Relaxed crystal structures

Ni4Nb2O9 (Pbcn), relaxed in PBEsol:
{"group": "Pbcn", "cell": {"a": 8.6, "b": 5.01, "c": 14.248}, "sites": [["Ni", "8d", 0.1617, -0.0028, 0.1843], ["Ni", "8d", 0.1651, 0.0072, 0.5021], ["Nb", "8d", 0.0312, 0.5051, 0.8547], ["O", "4c", 0, 0.79, 0.25], ["O", "8d", 0.0042, 0.1587, 0.0848], ["O", "8d", 0.1521, 0.3473, 0.2497], ["O", "8d", 0.1689, 0.3314, 0.5962], ["O", "8d", 0.1712, 0.3261, 0.929]]}

Tl4Nb4O13 (F-43m), relaxed in r2SCAN:
{"group": "F-43m", "cell": {"a": 10.629}, "sites": [["Tl", "16e", 0.1276, 0.1276, 0.1276], ["Nb", "16e", 0.6249, 0.6249, 0.6249], ["O", "4a", 0, 0, 0], ["O", "24f", 0.3132, 0, 0], ["O", "24g", 0.5642, 0.25, 0.25]]}

Tl4Nb4O13 (Pmma), relaxed in r2SCAN:
{"group": "Pmma", "cell": {"a": 7.488, "b": 7.487, "c": 10.687}, "sites": [["Tl", "2a", 0, 0, 0], ["Tl", "2d", 0, 0.5, 0.5], ["Tl", "4k", 0.25, 0.2654, 0.2553], ["Nb", "2b", 0, 0.5, 0], ["Nb", "2c", 0, 0, 0.5], ["Nb", "4k", 0.25, 0.2481, 0.7508], ["O", "2e", 0.25, 0, 0.0958], ["O", "2e", 0.25, 0, 0.4389], ["O", "2e", 0.25, 0, 0.8207], ["O", "2f", 0.25, 0.5, 0.6979], ["O", "2f", 0.25, 0.5, 0.0566], ["O", "8l", 0.5604, 0.3058, 0.1217], ["O", "8l", 0.5683, 0.1838, 0.3741]]}
